Relaxed point defects in AgPS (Pnma)

Each is one defect in a periodic cell, named by the atoms that it adds and removes. Nearby atoms may have rearranged, and its site needn't be the most stable one. Unless it was free, the lattice is the bulk crystal's, which may come from another functional.

One interstitial Zn atom (Ag24P24S24Zn), loosely relaxed in r2SCAN:
73
Lattice="0 0 -11.7556 -11.9916 0 0 0 10.6242 -5.8778" pbc="T T T"
S -7.917 7.977 -16.075
P -0.044 7.923 -15.39
Ag -4.292 7.943 -15.208
Ag -7.701 6.157 -14.184
Ag -7.847 9.682 -14.114
P -0.055 6.15 -13.994
P -0.12 9.593 -13.896
S -4.092 6.185 -13.286
S -4.16 9.722 -13.322
S -10.118 6.243 -13.224
S -10.194 9.728 -13.087
P -5.965 2.646 -12.491
P -5.997 6.185 -12.486
P -6.051 9.731 -12.498
Ag -1.723 2.675 -12.272
Ag -1.714 6.299 -12.248
Ag -1.841 9.476 -12.241
Zn -11.23 2.653 -11.28
Ag -10.354 7.972 -11.216
Ag -10.075 0.303 -11.021
P -5.937 0.878 -11.008
P -5.929 4.441 -11.013
Ag -10.065 5.021 -11.04
P -6.036 7.979 -11.018
S -1.84 0.86 -10.362
S -1.822 4.47 -10.379
S -1.975 7.918 -10.224
S -7.944 7.962 -10.216
S -7.812 0.91 -10.136
S -7.803 4.413 -10.141
P -11.926 0.849 -9.51
P -11.911 4.473 -9.519
P -0.047 8.019 -9.49
Ag -4.179 4.43 -9.355
Ag -4.196 0.899 -9.345
Ag -4.376 8.041 -9.303
Ag -7.699 9.714 -8.299
Ag -7.703 2.646 -8.24
P -11.923 2.666 -8.152
Ag -7.823 6.235 -8.247
P -0.046 9.824 -8.107
P -0.079 6.331 -8.023
S -4.162 6.202 -7.451
S -4.079 2.649 -7.433
S -4.099 9.75 -7.405
S -10.052 2.66 -7.285
S -10.111 9.731 -7.329
S -10.158 6.22 -7.208
P -5.971 2.649 -6.605
P -6.045 6.192 -6.613
P -6 9.735 -6.595
Ag -1.678 2.659 -6.492
Ag -1.823 6.32 -6.399
Ag -1.721 9.766 -6.39
Ag -10.249 0.908 -5.368
Ag -10.263 4.395 -5.369
Ag -10.327 7.959 -5.332
P -5.988 0.875 -5.137
P -5.994 4.439 -5.137
P -6.012 7.965 -5.124
S -1.908 0.832 -4.63
S -1.934 4.426 -4.602
S -1.939 8 -4.46
S -7.888 0.887 -4.317
S -7.898 4.417 -4.327
P -0.04 0.894 -3.763
P -0.049 4.411 -3.759
Ag -4.208 0.865 -3.503
Ag -4.24 4.485 -3.484
Ag -7.644 2.635 -2.431
P -0.075 2.672 -2.344
S -4.084 2.648 -1.593
S -10.127 2.696 -1.616

One interstitial Zn atom (Ag24P24S24Zn, charge +1, atomic moments summing to 0.6 μB), loosely relaxed in r2SCAN:
73
Lattice="0 0 -11.7556 -11.9916 0 0 0 10.6242 -5.8778" pbc="T T T"
S -7.903 7.972 -16.072
P -0.014 7.938 -15.421
Ag -4.283 7.951 -15.21
Ag -7.692 6.164 -14.18
Ag -7.796 9.677 -14.129
P -0.038 6.179 -13.987
P -0.061 9.648 -13.909
S -4.099 6.185 -13.292
S -4.143 9.726 -13.327
S -10.106 6.239 -13.208
S -10.153 9.749 -13.1
P -5.983 2.649 -12.481
P -5.999 6.192 -12.48
P -6.031 9.731 -12.491
Ag -1.758 2.657 -12.3
Ag -1.733 6.299 -12.284
Ag -1.815 9.536 -12.274
Zn -11.257 2.658 -11.293
Ag -10.304 7.977 -11.228
Ag -10.108 0.319 -11.008
P -5.958 0.876 -11.007
P -5.948 4.443 -11.008
Ag -10.082 5.002 -11.031
P -6.016 7.979 -11.015
S -1.877 0.865 -10.388
S -1.861 4.442 -10.408
S -1.939 7.913 -10.28
S -7.925 7.961 -10.21
S -7.835 0.909 -10.136
S -7.824 4.405 -10.132
P -11.986 0.871 -9.52
P -11.968 4.431 -9.537
P -0.019 8 -9.524
Ag -4.229 0.905 -9.339
Ag -4.211 4.438 -9.345
Ag -4.339 8.028 -9.311
Ag -7.786 6.233 -8.256
Ag -7.692 9.703 -8.299
Ag -7.72 2.635 -8.231
P -11.978 2.663 -8.085
P -0.031 9.793 -8.101
P -0.039 6.29 -8.034
S -4.101 2.653 -7.441
S -4.139 6.204 -7.45
S -4.104 9.753 -7.415
S -10.088 2.666 -7.274
S -10.1 9.738 -7.316
S -10.135 6.211 -7.218
P -5.987 2.649 -6.598
P -6.026 6.193 -6.612
P -6.001 9.731 -6.597
Ag -1.741 2.66 -6.449
Ag -1.798 6.305 -6.41
Ag -1.739 9.729 -6.415
Ag -10.231 0.908 -5.342
Ag -10.249 4.402 -5.346
Ag -10.277 7.968 -5.346
P -5.987 0.878 -5.134
P -5.993 4.437 -5.137
P -5.999 7.965 -5.129
S -1.913 0.829 -4.606
S -1.937 4.437 -4.582
S -1.916 7.995 -4.47
S -7.884 0.883 -4.305
S -7.896 4.421 -4.319
P -0.042 0.884 -3.752
P -0.053 4.426 -3.749
Ag -4.225 0.876 -3.492
Ag -4.254 4.489 -3.477
Ag -7.647 2.64 -2.434
P -0.082 2.67 -2.33
S -10.14 2.683 -1.556
S -4.104 2.653 -1.59

One interstitial B atom (Ag24BP24S24, charge +3), loosely relaxed in r2SCAN:
73
Lattice="0 0 -11.7556 -11.9916 0 0 0 10.6242 -5.8778" pbc="T T T"
S -7.924 7.974 -16.089
P -0.023 7.987 -15.483
Ag -4.348 7.9 -15.175
Ag -7.816 6.187 -14.154
Ag -7.737 9.686 -14.201
P -0.057 6.219 -13.985
P -0.074 9.727 -13.992
S -4.211 6.082 -13.27
S -4.137 9.633 -13.253
S -10.147 9.793 -13.267
S -10.179 6.223 -13.121
S -3.709 2.794 -12.45
P -6.064 9.731 -12.486
P -6.115 6.192 -12.443
Ag -1.863 6.484 -12.427
Ag -1.757 9.655 -12.265
P -5.838 2.677 -12.228
Ag -10.382 1.066 -11.306
Ag -10.323 4.323 -11.312
Ag -10.272 8.029 -11.309
P -6.05 8.006 -10.992
P -6.116 0.835 -10.908
B -2.595 2.735 -10.93
P -6.101 4.503 -10.86
S -2.001 4.379 -10.417
S -2.138 1.054 -10.281
S -1.943 7.884 -10.338
S -8.041 0.918 -10.206
S -7.961 8.005 -10.208
S -8.017 4.44 -10.14
P -11.982 4.349 -9.555
P -11.988 7.921 -9.618
P -0.031 0.965 -9.529
Ag -4.341 8.131 -9.279
Ag -4.348 4.586 -9.219
Ag -4.532 0.756 -9.144
Ag -7.798 2.606 -8.265
Ag -7.811 6.264 -8.289
Ag -7.81 9.698 -8.274
P -11.968 9.738 -8.165
P -0.062 6.212 -8.107
P -0.065 2.676 -8.01
S -4.152 2.673 -7.463
S -4.139 6.331 -7.41
S -4.169 9.976 -7.379
S -10.17 6.215 -7.29
S -10.163 2.712 -7.234
S -10.146 9.787 -7.209
Ag -1.828 9.279 -6.66
P -6.048 2.665 -6.62
P -6.067 6.231 -6.641
P -6.093 9.764 -6.596
Ag -1.846 2.706 -6.409
Ag -1.764 6.259 -6.373
Ag -10.049 0.795 -5.419
Ag -10.262 7.956 -5.368
Ag -10.183 4.508 -5.322
P -5.964 0.902 -5.157
P -6.003 4.458 -5.177
P -6.025 7.967 -5.149
S -1.787 0.891 -4.577
S -1.893 4.447 -4.522
S -1.962 8.097 -4.479
S -7.863 4.415 -4.283
S -7.81 0.938 -4.242
P -11.85 0.822 -3.826
Ag -4.118 0.595 -3.653
P -11.985 4.458 -3.716
Ag -4.22 4.777 -3.609
P -11.787 2.598 -2.354
Ag -7.281 2.684 -2.393
S -9.897 2.712 -1.547
Ag -1.293 1.465 -0.86

One interstitial B atom (Ag24BP24S24, charge +1), loosely relaxed in r2SCAN:
73
Lattice="0 0 -11.7556 -11.9916 0 0 0 10.6242 -5.8778" pbc="T T T"
S -1.908 8.175 -16.171
S -7.913 7.976 -16.134
P -11.963 7.968 -15.44
Ag -4.327 7.976 -15.222
Ag -7.771 6.248 -14.173
Ag -7.699 9.661 -14.211
P -0.03 6.186 -13.987
P -11.966 9.692 -13.914
S -4.109 9.762 -13.366
S -4.144 6.234 -13.333
S -10.132 6.215 -13.159
S -10.18 2.613 -13.143
S -10.053 9.743 -13.142
Ag -2.008 2.903 -12.717
P -6.108 2.643 -12.539
P -6.04 6.21 -12.508
P -6.004 9.727 -12.522
Ag -1.748 6.273 -12.342
Ag -1.774 9.667 -12.307
Ag -10.336 4.405 -11.338
Ag -10.168 0.802 -11.241
Ag -10.158 7.951 -11.226
P -5.957 0.9 -11.058
P -6.087 4.424 -11.033
P -5.954 7.964 -11.034
S -2.623 4.393 -10.765
S -1.854 7.9 -10.383
S -8.012 4.415 -10.3
S -7.827 0.893 -10.177
S -7.837 7.931 -10.18
S -1.629 1.564 -10.018
B -1.368 3.408 -10.035
P -11.936 7.86 -9.602
P -11.69 0.888 -9.38
P -11.719 4.161 -9.399
Ag -4.233 8.032 -9.356
Ag -4.361 1.048 -9.273
Ag -4.608 4.285 -9.129
Ag -7.571 2.721 -8.353
Ag -7.743 6.046 -8.318
Ag -7.718 9.665 -8.286
P -0.026 6.097 -8.106
P -11.975 9.644 -8.107
P -11.574 2.577 -7.813
S -4.134 6.206 -7.469
S -4.083 9.754 -7.412
S -3.965 2.634 -7.288
S -10.124 6.178 -7.278
S -10.09 9.717 -7.276
S -9.73 2.616 -6.964
P -5.917 2.655 -6.584
P -6.027 6.189 -6.63
P -5.998 9.727 -6.623
Ag -1.768 9.351 -6.55
Ag -1.496 2.674 -6.352
Ag -1.776 6.277 -6.401
Ag -10.274 7.92 -5.384
Ag -10.14 4.55 -5.269
Ag -10.168 0.686 -5.247
P -5.949 0.85 -5.151
P -6.001 7.967 -5.166
P -5.934 4.456 -5.13
S -1.848 4.486 -4.554
S -1.855 0.842 -4.549
S -7.821 0.842 -4.29
S -7.808 4.433 -4.264
P -11.972 0.795 -3.696
P -11.95 4.422 -3.714
Ag -4.181 0.711 -3.56
Ag -4.179 4.574 -3.509
Ag -7.856 2.594 -2.421
P -0.045 2.611 -2.269
S -4.318 2.608 -1.81

One interstitial B atom (Ag24BP24S24, charge -1), loosely relaxed in r2SCAN:
73
Lattice="0 0 -11.7556 -11.9916 0 0 0 10.6242 -5.8778" pbc="T T T"
S -7.899 8.096 -16.137
P -0.019 7.958 -15.459
Ag -4.251 8.02 -15.251
Ag -7.711 6.293 -14.22
P -0.087 6.132 -14.059
Ag -7.809 9.509 -14.045
P -0.053 9.691 -13.933
S -4.134 6.193 -13.413
S -10.154 6.127 -13.295
S -4.121 9.674 -13.237
S -4.027 2.648 -13.114
S -10.157 9.71 -13.083
P -5.991 6.354 -12.521
S -9.285 2.667 -12.359
Ag -1.636 2.762 -12.396
Ag -1.803 6.055 -12.352
P -6.024 9.809 -12.447
P -6.115 2.643 -12.32
Ag -1.748 9.72 -12.263
Ag -10.461 0.709 -11.305
Ag -10.455 4.613 -11.29
Ag -10.269 7.775 -11.271
B -7.864 2.652 -11.179
P -5.799 0.679 -11.111
P -5.799 4.635 -11.123
P -5.965 8.066 -11.028
S -1.875 0.927 -10.387
S -1.885 7.858 -10.434
S -1.893 4.365 -10.343
S -7.727 0.971 -10.243
S -7.707 4.33 -10.229
S -7.883 7.846 -10.229
P -0.01 7.979 -9.586
P -0.015 0.849 -9.531
P -0.018 4.465 -9.519
Ag -4.222 7.943 -9.373
Ag -4.169 0.664 -9.338
Ag -4.203 4.709 -9.328
Ag -7.709 9.655 -8.332
Ag -7.82 2.566 -8.162
Ag -7.801 6.297 -8.202
P -0.081 9.829 -8.176
P -0.043 2.666 -8.071
P -0.048 6.269 -8.053
S -4.202 2.663 -7.56
S -4.124 9.746 -7.536
S -10.147 9.826 -7.416
S -10.135 2.672 -7.258
S -4.121 6.273 -7.34
S -10.147 6.253 -7.212
P -6.031 2.646 -6.598
P -6.034 6.112 -6.571
P -5.982 9.582 -6.648
Ag -1.858 2.65 -6.468
Ag -1.795 9.858 -6.475
Ag -1.736 6.246 -6.378
Ag -10.339 0.911 -5.361
Ag -10.308 4.401 -5.353
Ag -10.297 8.143 -5.401
P -5.973 7.873 -5.165
P -5.992 0.928 -5.119
P -5.988 4.383 -5.105
S -2.024 0.833 -4.572
S -2.01 4.453 -4.594
S -1.903 8.051 -4.535
S -7.927 0.819 -4.377
S -7.907 4.465 -4.327
P -0.1 4.325 -3.75
P -0.111 0.994 -3.736
Ag -4.302 1.156 -3.397
Ag -4.278 4.176 -3.386
Ag -7.509 2.579 -2.577
P -11.939 2.671 -2.324

One interstitial B atom (Ag24BP24S24, atomic moments summing to 0.4 μB), loosely relaxed in r2SCAN:
73
Lattice="0 0 -11.7556 -11.9916 0 0 0 10.6242 -5.8778" pbc="T T T"
S -1.916 8.184 -16.167
S -7.927 7.978 -16.14
P -11.966 8.007 -15.427
Ag -4.333 7.961 -15.226
Ag -7.775 6.251 -14.169
Ag -7.708 9.665 -14.203
P -0.031 6.244 -13.998
P -11.968 9.696 -13.909
S -4.1 9.758 -13.365
S -4.137 6.227 -13.324
S -10.188 2.603 -13.162
S -10.132 6.207 -13.154
S -10.05 9.737 -13.13
Ag -1.974 2.949 -12.732
P -6.105 2.64 -12.547
P -6.035 6.207 -12.506
P -5.994 9.726 -12.523
Ag -1.715 6.287 -12.315
Ag -1.742 9.665 -12.275
Ag -10.208 0.79 -11.262
Ag -10.362 4.373 -11.347
Ag -10.199 7.94 -11.226
P -5.972 0.9 -11.058
P -6.096 4.421 -11.034
P -5.97 7.962 -11.033
S -2.6 4.378 -10.754
S -1.849 7.897 -10.357
S -8.019 4.417 -10.3
S -7.842 0.902 -10.182
S -7.853 7.937 -10.187
S -1.629 1.549 -9.979
B -1.333 3.382 -10.045
P -11.923 7.851 -9.557
P -11.681 0.868 -9.356
P -11.693 4.103 -9.373
Ag -4.23 8.025 -9.368
Ag -4.381 1.057 -9.268
Ag -4.59 4.287 -9.148
Ag -7.581 2.732 -8.337
Ag -7.761 6.055 -8.309
Ag -7.745 9.668 -8.274
P -0.046 6.078 -8.17
P -0.004 9.641 -8.17
P -11.546 2.53 -7.808
S -4.126 6.201 -7.464
S -4.086 9.743 -7.415
S -3.949 2.639 -7.283
S -10.142 6.163 -7.311
S -10.118 9.696 -7.289
S -9.71 2.608 -6.932
P -5.903 2.656 -6.589
P -6.02 6.186 -6.637
Ag -1.751 9.297 -6.592
P -6.001 9.724 -6.626
Ag -1.721 6.29 -6.398
Ag -1.442 2.667 -6.319
Ag -10.32 7.903 -5.412
Ag -10.17 4.57 -5.287
Ag -10.197 0.693 -5.232
P -5.949 0.848 -5.152
P -6.015 7.965 -5.168
P -5.943 4.459 -5.134
S -1.839 4.501 -4.553
S -1.844 0.845 -4.54
S -7.819 0.84 -4.293
S -7.816 4.438 -4.272
P -11.94 4.499 -3.687
Ag -4.167 0.705 -3.571
P -11.966 0.844 -3.643
Ag -4.171 4.573 -3.52
Ag -7.867 2.6 -2.42
P -0.045 2.678 -2.327
S -4.309 2.603 -1.807

One interstitial B atom (Ag24BP24S24, charge +2, atomic moments summing to 0.6 μB), loosely relaxed in r2SCAN:
73
Lattice="0 0 -11.7556 -11.9916 0 0 0 10.6242 -5.8778" pbc="T T T"
S -7.936 7.988 -16.073
P -0.034 7.97 -15.462
Ag -4.348 7.911 -15.174
Ag -7.74 9.737 -14.197
Ag -7.842 6.191 -14.147
P -0.076 6.182 -13.966
P -0.075 9.73 -13.996
S -4.209 6.104 -13.259
S -10.15 9.743 -13.259
S -4.144 9.651 -13.255
S -10.196 6.187 -13.106
Ag -1.177 1.563 -12.557
S -3.583 2.744 -12.509
P -6.123 6.189 -12.456
P -6.065 9.734 -12.482
P -5.832 2.693 -12.281
Ag -1.839 6.289 -12.324
Ag -1.766 9.678 -12.278
Ag -10.372 1.115 -11.316
Ag -10.331 4.236 -11.318
Ag -10.272 7.99 -11.291
B -2.522 2.725 -11.018
P -6.049 7.998 -10.993
P -6.112 0.885 -10.937
P -6.103 4.482 -10.906
S -1.94 7.911 -10.36
S -2.064 4.376 -10.287
S -8.039 0.92 -10.211
S -2.151 1.066 -10.177
S -8.022 4.444 -10.163
S -7.955 8.004 -10.198
P -0.047 0.959 -9.55
P -0.023 4.348 -9.581
P -0.005 7.922 -9.614
Ag -4.327 8.112 -9.293
Ag -4.454 4.613 -9.192
Ag -4.57 0.783 -9.143
Ag -7.783 2.615 -8.278
Ag -7.79 6.228 -8.293
Ag -7.838 9.7 -8.26
P -11.99 9.747 -8.158
P -0.07 6.195 -8.125
P -0.054 2.67 -8.028
S -4.163 2.687 -7.451
S -4.143 6.341 -7.382
S -4.184 9.945 -7.388
S -10.168 6.238 -7.321
S -10.148 2.707 -7.245
S -10.169 9.792 -7.195
P -6.052 2.676 -6.608
P -6.071 6.246 -6.621
Ag -1.824 9.386 -6.588
P -6.105 9.785 -6.595
Ag -1.836 2.703 -6.43
Ag -1.758 6.253 -6.385
Ag -10.048 0.79 -5.449
Ag -10.182 4.524 -5.365
Ag -10.279 7.943 -5.361
P -6 4.469 -5.157
P -5.962 0.903 -5.15
P -6.038 7.991 -5.135
S -1.789 0.905 -4.575
S -1.89 4.435 -4.525
S -1.964 8.068 -4.481
S -7.815 0.93 -4.251
S -7.869 4.426 -4.288
P -11.843 0.81 -3.85
P -11.969 4.462 -3.747
Ag -4.121 0.623 -3.624
Ag -4.216 4.756 -3.573
P -11.749 2.595 -2.406
Ag -7.286 2.68 -2.417
S -9.853 2.708 -1.608

One interstitial Cl atom (Ag24ClP24S24, charge -1), loosely relaxed in r2SCAN:
73
Lattice="0 0 -11.7556 -11.9916 0 0 0 10.6242 -5.8778" pbc="T T T"
S -1.995 8.057 -16.171
S -7.943 7.922 -16.086
P -0.094 7.945 -15.372
Ag -4.358 7.923 -15.191
Ag -7.764 6.091 -14.163
Ag -7.787 9.594 -14.121
P -0.132 6.132 -14.026
P -0.094 9.642 -13.824
S -4.164 6.155 -13.312
S -10.205 6.273 -13.253
S -4.155 9.694 -13.333
S -3.949 2.63 -13.097
S -10.149 9.72 -13.078
P -6.045 6.161 -12.462
P -6.031 9.714 -12.479
P -5.904 2.614 -12.404
Ag -1.287 2.718 -12.253
Ag -1.79 6.115 -12.276
Ag -1.87 9.556 -12.24
Cl -10.606 2.655 -11.342
Ag -10.299 8.015 -11.158
Ag -10.059 0.186 -10.961
P -5.953 4.44 -10.966
Ag -10.152 5.165 -11.043
P -6.025 7.968 -10.994
P -5.909 0.845 -10.941
S -1.773 0.903 -10.364
S -1.802 4.404 -10.321
S -1.947 7.881 -10.317
S -7.766 0.856 -10.062
S -7.838 4.43 -10.147
S -7.908 7.985 -10.139
P -0.058 7.962 -9.482
P -11.935 0.738 -9.415
Ag -4.1 0.881 -9.367
Ag -4.162 4.441 -9.368
P -11.942 4.553 -9.405
Ag -4.308 8.027 -9.339
Ag -7.722 9.82 -8.275
Ag -7.767 2.687 -8.243
Ag -7.811 6.153 -8.229
P -0.117 9.793 -8.113
P -11.932 2.656 -8.033
P -0.099 6.293 -7.945
S -4.1 2.639 -7.48
S -4.166 6.223 -7.48
S -4.145 9.761 -7.45
S -10.17 9.874 -7.383
S -10.063 2.674 -7.173
S -10.157 6.303 -7.183
P -5.986 2.647 -6.637
P -6.031 6.172 -6.603
P -6.016 9.74 -6.577
Ag -1.744 2.688 -6.443
Ag -1.887 6.43 -6.383
Ag -1.789 9.777 -6.387
Ag -10.292 0.84 -5.332
Ag -10.263 4.469 -5.337
Ag -10.36 8.003 -5.312
P -5.983 0.886 -5.158
P -5.94 4.41 -5.131
P -6.036 7.941 -5.131
S -2.067 0.843 -4.617
S -2.169 4.521 -4.649
S -7.888 0.892 -4.372
S -7.823 4.38 -4.327
P -0.244 4.425 -3.913
P -0.162 0.816 -3.824
Ag -4.311 1.086 -3.404
Ag -4.312 4.231 -3.342
S -9.989 3.012 -2.674
P -11.975 2.682 -2.527
Ag -7.542 2.406 -2.332

One interstitial Cl atom (Ag24ClP24S24, charge +1), loosely relaxed in r2SCAN:
73
Lattice="0 0 -11.7556 -11.9916 0 0 0 10.6242 -5.8778" pbc="T T T"
S -7.926 8.034 -16.169
S -1.949 8.021 -16.144
P -0.034 7.957 -15.359
Ag -4.331 7.876 -15.189
Ag -7.747 6.204 -14.217
P -0.07 6.17 -13.962
Ag -7.933 9.236 -13.956
P -0.096 9.599 -13.726
S -4.166 9.689 -13.358
S -4.13 6.127 -13.296
S -10.143 6.232 -13.183
S -10.205 9.64 -12.89
P -5.773 2.628 -12.491
P -6.035 6.167 -12.499
P -6.046 9.685 -12.496
Ag -1.764 6.085 -12.253
Ag -1.405 2.795 -12.244
Ag -1.919 9.572 -12.189
Ag -10.063 1.711 -11.92
Ag -10.316 4.526 -11.294
P -5.45 0.838 -11.116
Ag -10.15 7.762 -11.111
P -5.95 4.426 -11.019
P -5.966 7.929 -11
S -1.484 0.823 -10.507
S -7.899 4.275 -10.317
S -1.874 4.35 -10.285
S -1.874 7.829 -10.333
S -7.83 7.912 -10.098
Cl -7.179 0.86 -10.018
S -10.073 0.582 -9.883
P -11.954 7.923 -9.556
P -11.96 4.432 -9.488
Ag -3.747 0.833 -9.366
Ag -4.234 7.856 -9.361
Ag -4.262 4.599 -9.329
P -11.924 0.813 -9.201
Ag -7.727 6.042 -8.317
P -0.031 9.744 -8.151
Ag -7.749 9.75 -8.217
Ag -7.916 3.041 -8.127
P -11.959 6.249 -8.038
P -0.038 2.755 -7.936
S -4.166 2.65 -7.555
S -4.061 9.721 -7.582
S -4.089 6.21 -7.359
S -10.153 9.895 -7.301
S -10.054 6.33 -7.24
S -10.164 2.762 -7.075
P -6.03 2.656 -6.662
P -5.903 9.71 -6.661
P -6.013 6.161 -6.607
Ag -1.761 9.486 -6.484
Ag -1.884 2.698 -6.413
Ag -1.69 6.395 -6.39
Ag -10.367 8.149 -5.363
Ag -10.231 0.909 -5.3
Ag -10.168 4.664 -5.278
P -5.993 0.874 -5.199
P -5.959 4.405 -5.135
P -5.986 7.947 -5.147
S -1.972 0.868 -4.581
S -1.974 4.528 -4.608
S -7.879 0.82 -4.356
S -7.83 4.379 -4.262
P -0.073 0.848 -3.782
P -0.082 4.473 -3.82
Ag -4.288 1.031 -3.506
Ag -4.242 4.371 -3.452
Ag -7.413 2.421 -2.448
P -0.015 2.707 -2.424
S -9.993 3.045 -2.098
S -3.871 2.643 -1.528

One interstitial Cl atom (Ag24ClP24S24, atomic moments summing to 0.4 μB), loosely relaxed in r2SCAN:
73
Lattice="0 0 -11.7556 -11.9916 0 0 0 10.6242 -5.8778" pbc="T T T"
S -7.913 8.027 -16.188
S -1.941 8.025 -16.136
P -0.025 7.961 -15.361
Ag -4.349 7.87 -15.19
Ag -7.737 6.258 -14.226
P -0.078 6.168 -13.956
Ag -7.88 9.295 -14.002
P -0.076 9.604 -13.721
S -4.158 6.166 -13.278
S -4.159 9.691 -13.34
S -10.153 6.225 -13.178
S -10.175 9.647 -12.908
P -6.068 6.26 -12.469
P -6.041 9.736 -12.484
P -5.796 2.64 -12.403
Ag -1.467 2.776 -12.268
Ag -1.794 6.079 -12.263
Ag -1.901 9.582 -12.184
Ag -10.097 1.704 -11.937
Ag -10.281 4.509 -11.278
P -5.4 0.776 -11.203
P -5.934 4.503 -11.071
Ag -10.137 7.778 -11.111
P -5.948 7.998 -11.01
S -1.513 0.826 -10.477
S -7.883 4.288 -10.336
S -1.871 4.338 -10.281
S -1.874 7.829 -10.325
Cl -7.18 0.85 -10.093
S -7.817 7.927 -10.106
S -10.086 0.598 -9.872
P -11.951 7.927 -9.559
P -11.954 4.425 -9.494
Ag -3.81 0.816 -9.358
Ag -4.292 4.602 -9.334
Ag -4.251 7.873 -9.341
P -11.928 0.815 -9.21
Ag -7.704 6.015 -8.346
Ag -7.882 2.999 -8.182
Ag -7.716 9.755 -8.218
P -0.034 9.747 -8.147
P -11.963 6.249 -8.038
P -0.032 2.752 -7.927
S -4.075 9.706 -7.555
S -4.174 2.652 -7.544
S -4.101 6.203 -7.349
S -10.144 9.887 -7.329
S -10.058 6.315 -7.241
S -10.144 2.748 -7.096
P -6.044 2.628 -6.654
P -6.029 6.084 -6.6
P -5.924 9.635 -6.606
Ag -1.778 9.505 -6.485
Ag -1.888 2.699 -6.404
Ag -1.701 6.395 -6.391
Ag -10.348 8.157 -5.362
Ag -10.228 0.906 -5.304
Ag -10.163 4.615 -5.275
P -5.979 0.887 -5.182
P -5.973 7.853 -5.181
P -5.944 4.358 -5.144
S -1.98 0.869 -4.561
S -1.99 4.535 -4.595
S -7.871 0.832 -4.349
S -7.814 4.378 -4.256
P -0.071 0.847 -3.781
P -0.092 4.467 -3.82
Ag -4.314 1.036 -3.439
Ag -4.27 4.384 -3.423
Ag -7.345 2.436 -2.448
P -0.012 2.707 -2.417
S -9.986 3.016 -2.112
S -3.895 2.691 -1.504

One interstitial C atom (Ag24CP24S24, charge +2), loosely relaxed in r2SCAN:
73
Lattice="0 0 -11.7556 -11.9916 0 0 0 10.6242 -5.8778" pbc="T T T"
S -7.882 8.089 -16.195
P -0.016 7.956 -15.421
Ag -4.278 7.941 -15.215
Ag -7.696 6.267 -14.224
P -11.988 6.2 -13.95
Ag -7.873 9.245 -13.95
P -0.088 9.725 -13.951
S -4.063 6.22 -13.277
S -4.16 9.738 -13.34
S -10.068 6.221 -13.177
S -10.1 2.69 -13.102
S -10.198 9.759 -13.087
P -5.928 2.75 -12.599
P -5.983 6.224 -12.516
P -6.028 9.719 -12.465
Ag -1.75 2.715 -12.313
Ag -1.687 6.147 -12.26
Ag -1.817 9.783 -12.286
Ag -10.506 0.887 -11.337
Ag -10.312 4.521 -11.238
Ag -10.205 7.89 -11.216
P -5.705 0.907 -11.146
P -5.952 4.455 -11.056
P -5.959 7.958 -11
S -1.933 0.845 -10.456
C -7.171 0.927 -10.362
S -1.912 4.389 -10.367
S -1.833 7.949 -10.415
S -7.884 4.326 -10.31
S -7.851 7.931 -10.167
S -8.518 0.916 -9.614
P -11.946 7.95 -9.561
P -0.09 0.877 -9.54
P -0.017 4.423 -9.546
Ag -4.155 7.732 -9.41
Ag -4.157 0.954 -9.277
Ag -4.265 4.535 -9.347
Ag -7.681 6.083 -8.347
Ag -7.757 9.704 -8.309
P -0.105 2.684 -8.068
Ag -7.917 3.122 -8.059
P -11.982 6.212 -8.083
P -0.002 9.73 -8.084
S -4.09 9.638 -7.598
S -4.171 2.694 -7.445
S -4.053 6.165 -7.373
S -10.06 6.208 -7.311
S -10.237 2.677 -7.164
S -10.103 9.74 -7.23
P -5.936 9.616 -6.746
P -6.045 2.688 -6.584
P -5.981 6.169 -6.625
Ag -1.826 2.588 -6.396
Ag -1.661 6.248 -6.374
Ag -1.764 9.619 -6.444
Ag -10.318 7.877 -5.367
Ag -10.246 0.863 -5.305
Ag -10.208 4.549 -5.326
P -5.948 7.962 -5.18
P -6.031 0.894 -5.133
P -5.973 4.449 -5.108
S -1.888 0.861 -4.475
S -1.837 4.406 -4.533
S -1.918 7.952 -4.471
S -7.915 0.887 -4.289
S -7.864 4.459 -4.277
P -11.979 0.873 -3.665
P -11.952 4.432 -3.678
Ag -4.258 0.906 -3.516
Ag -4.165 4.63 -3.527
Ag -7.757 2.632 -2.401
P -11.988 2.67 -2.205
S -4.071 2.707 -1.689
